Relaxed surfaces of FeZn3Zr4 (Im-3m)

Miller indices refer to the conventional cell with roughly a = 6.6 Å. A slab's termination, or an adsorbate's site, needn't be the most stable one. Unless it was free, the lattice is the bulk crystal's, which may come from another functional.

A (110) slab (4 Fe, 12 Zn and 16 Zr atoms), relaxed in RPBE with the first 16 atoms held:
32
Lattice="6.6713 0 0 0 9.4346 0 0 0 22.0759" pbc="T T F"
Zr 1.668 0 9.859
Zr 5.003 0 9.859
Zn 0 2.359 9.859
Zn 3.336 2.359 9.859
Zr 1.668 4.717 9.859
Zr 5.003 4.717 9.859
Zn 0 7.076 9.859
Zn 3.336 7.076 9.859
Zn 0 0 12.217
Fe 3.336 0 12.217
Zr 1.668 2.359 12.217
Zr 5.003 2.359 12.217
Fe 0 4.717 12.217
Zn 3.336 4.717 12.217
Zr 1.668 7.076 12.217
Zr 5.003 7.076 12.217
Zn 3.336 0 7.329
Zn 0 4.717 7.329
Zr 1.668 2.359 7.517
Zr 5.003 2.359 7.517
Zr 1.668 7.076 7.517
Zr 5.003 7.076 7.517
Fe 0 0 7.913
Fe 3.336 4.717 7.913
Zr 1.81 0 14.388
Zr 4.861 0 14.388
Zr 1.526 4.717 14.388
Zr 5.145 4.717 14.388
Zn 0 2.283 14.69
Zn 3.336 2.434 14.69
Zn 3.336 7.001 14.69
Zn 0 7.151 14.69

A (110) slab (4 Fe, 12 Zn and 16 Zr atoms), relaxed in RPBE with the first 16 atoms held:
32
Lattice="6.6713 0 0 0 9.4346 0 0 0 22.0759" pbc="T T F"
Zn 3.336 0 6.079
Zn 0 4.717 6.079
Zr 1.668 2.359 6.267
Zr 5.003 2.359 6.267
Zr 1.668 7.076 6.267
Zr 5.003 7.076 6.267
Fe 0 0 6.663
Fe 3.336 4.717 6.663
Zr 1.668 0 8.609
Zr 5.003 0 8.609
Zn 0 2.359 8.609
Zn 3.336 2.359 8.609
Zr 1.668 4.717 8.609
Zr 5.003 4.717 8.609
Zn 0 7.076 8.609
Zn 3.336 7.076 8.609
Zn 0 0 10.942
Zn 3.336 4.717 10.942
Zr 1.668 2.359 11.003
Zr 5.003 2.359 11.003
Zr 1.668 7.076 11.003
Zr 5.003 7.076 11.003
Fe 3.336 0 11.098
Fe 0 4.717 11.098
Zr 1.779 0 13.179
Zr 4.893 0 13.179
Zr 1.557 4.717 13.179
Zr 5.114 4.717 13.179
Zn 0 2.311 13.465
Zn 3.336 2.406 13.465
Zn 3.336 7.029 13.465
Zn 0 7.123 13.465

A (110) slab with H added as an adsorbate (4 Fe, 1 H, 12 Zn and 16 Zr atoms, net moment 0.1 μB), relaxed in RPBE with the first 16 atoms held:
33
Lattice="6.6713 0 0 0 9.4346 0 0 0 22.0759" pbc="T T F"
Zn 0 2.283 6.136
Zn 3.336 2.434 6.136
Zn 3.336 7.001 6.136
Zn 0 7.151 6.136
Zr 1.81 0 6.438
Zr 4.861 0 6.438
Zr 1.526 4.717 6.438
Zr 5.145 4.717 6.438
Zn 0 0 8.609
Fe 3.336 0 8.609
Zr 1.668 2.359 8.609
Zr 5.003 2.359 8.609
Fe 0 4.717 8.609
Zn 3.336 4.717 8.609
Zr 1.668 7.076 8.609
Zr 5.003 7.076 8.609
Zr 1.693 9.42 10.949
Zr 4.979 9.42 10.949
Zn 0 2.328 10.98
Zn 3.336 2.403 10.997
Zr 1.651 4.713 11.016
Zr 5.02 4.713 11.016
Zn 3.336 7.032 11.046
Zn 0 7.116 10.996
Fe 3.336 4.424 12.946
Fe 0 9.183 12.922
Zr 1.671 2.296 13.308
Zr 5 2.296 13.308
Zr 1.577 7.159 13.356
Zr 5.094 7.159 13.356
Zn 3.336 9.404 13.51
Zn 0 4.711 13.568
H 0 1.056 14.054

A (110) slab with H added as an adsorbate (4 Fe, 1 H, 12 Zn and 16 Zr atoms, net moment 2.1 μB), relaxed in RPBE with the first 16 atoms held:
33
Lattice="6.6713 0 0 0 9.4346 0 0 0 22.0759" pbc="T T F"
Zn 3.336 0 6.079
Zn 0 4.717 6.079
Zr 1.668 2.359 6.267
Zr 5.003 2.359 6.267
Zr 1.668 7.076 6.267
Zr 5.003 7.076 6.267
Fe 0 0 6.663
Fe 3.336 4.717 6.663
Zr 1.668 0 8.609
Zr 5.003 0 8.609
Zn 0 2.359 8.609
Zn 3.336 2.359 8.609
Zr 1.668 4.717 8.609
Zr 5.003 4.717 8.609
Zn 0 7.076 8.609
Zn 3.336 7.076 8.609
Zn 3.336 4.731 10.905
Zn 0 0.012 10.963
Zr 1.679 2.344 11.016
Zr 4.992 2.344 11.016
Zr 1.664 7.095 11.002
Zr 5.007 7.095 11.002
Fe 0 4.714 11.077
Fe 3.336 9.405 11.153
Zr 1.576 4.692 13.134
Zr 5.096 4.692 13.134
Zr 1.765 9.414 13.251
Zr 4.907 9.414 13.251
Zn 3.336 7.017 13.429
Zn 0 7.082 13.448
Zn 0 2.302 13.489
Zn 3.336 2.403 13.482
H 3.336 0.654 14.409

A (110) slab (4 Fe, 12 Zn and 16 Zr atoms), relaxed in RPBE with the first 16 atoms held:
32
Lattice="6.6713 0 0 0 9.4346 0 0 0 22.0759" pbc="T T F"
Zn 0 2.283 6.136
Zn 3.336 2.434 6.136
Zn 3.336 7.001 6.136
Zn 0 7.151 6.136
Zr 1.81 0 6.438
Zr 4.861 0 6.438
Zr 1.526 4.717 6.438
Zr 5.145 4.717 6.438
Zn 0 0 8.609
Fe 3.336 0 8.609
Zr 1.668 2.359 8.609
Zr 5.003 2.359 8.609
Fe 0 4.717 8.609
Zn 3.336 4.717 8.609
Zr 1.668 7.076 8.609
Zr 5.003 7.076 8.609
Zn 0 2.336 11.017
Zn 3.336 2.393 10.991
Zr 1.653 4.714 10.984
Zr 5.018 4.714 10.984
Zn 0 7.111 10.992
Zn 3.336 7.054 11.018
Zr 1.683 9.431 10.984
Zr 4.988 9.431 10.984
Fe 3.336 4.391 12.915
Fe 0 9.106 12.912
Zr 1.723 2.387 13.34
Zr 4.948 2.387 13.34
Zr 1.612 7.106 13.34
Zr 5.059 7.106 13.34
Zn 0 4.704 13.539
Zn 3.336 9.422 13.544
